Relaxed crystal structures

Co2As (P-62m), relaxed in r2SCAN:
{"group": "P-62m", "cell": {"a": 5.953, "c": 3.537}, "sites": [["Co", "3f", 0.2535, 0, 0], ["Co", "3g", 0.5949, 0, 0.5], ["As", "2c", "1/3", "2/3", 0], ["As", "1b", 0, 0, 0.5]]}

CoRuBe6 (P4/mmm), relaxed in r2SCAN:
{"group": "P4/mmm", "cell": {"a": 3.633, "c": 5.34}, "sites": [["Co", "1a", 0, 0, 0], ["Ru", "1d", 0.5, 0.5, 0.5], ["Be", "1c", 0.5, 0.5, 0], ["Be", "1b", 0, 0, 0.5], ["Be", "4i", 0, 0.5, 0.2326]]}

Co4Be3As (Im-3m), relaxed in r2SCAN:
{"group": "Im-3m", "cell": {"a": 5.3}, "sites": [["As", "2a", 0, 0, 0], ["Be", "6b", 0, 0.5, 0.5], ["Co", "8c", 0.25, 0.25, 0.25]]}

Co3Be4As (R-3m), relaxed in r2SCAN:
{"group": "R-3m", "cell": {"a": 7.509, "c": 4.603}, "sites": [["As", "3a", 0, 0, 0], ["Be", "3b", 0, 0, 0.5], ["Be", "9e", 0.5, 0, 0], ["Co", "9d", 0.5, 0, 0.5]]}

Co3Be4As (R-3m), no spin, relaxed in r2SCAN:
{"group": "R-3m", "cell": {"a": 7.493, "c": 4.584}, "sites": [["As", "3a", 0, 0, 0], ["Be", "3b", 0, 0, 0.5], ["Be", "9e", 0.5, 0, 0], ["Co", "9d", 0.5, 0, 0.5]]}

Co5Be4As (R-3m), relaxed in r2SCAN:
{"group": "R-3m", "cell": {"a": 3.721, "c": 22.923}, "sites": [["As", "3a", 0, 0, 0], ["Co", "6c", 0, 0, 0.101], ["Be", "6c", 0, 0, 0.1993], ["Co", "6c", 0, 0, 0.2989], ["Be", "6c", 0, 0, 0.4074], ["Co", "3b", 0, 0, 0.5]]}

Co4Be3As (Im-3m), relaxed in PBEsol:
{"group": "Im-3m", "cell": {"a": 5.289}, "sites": [["As", "2a", 0, 0, 0], ["Be", "6b", 0, 0.5, 0.5], ["Co", "8c", 0.25, 0.25, 0.25]]}

Co4Be3As (Cmmm), relaxed in r2SCAN:
{"group": "Cmmm", "cell": {"a": 7.519, "b": 5.295, "c": 3.738}, "sites": [["As", "2a", 0, 0, 0], ["Be", "2b", 0.5, 0, 0], ["Be", "4h", 0.2632, 0, 0.5], ["Co", "4e", 0.25, 0.25, 0], ["Co", "4j", 0, 0.2531, 0.5]]}
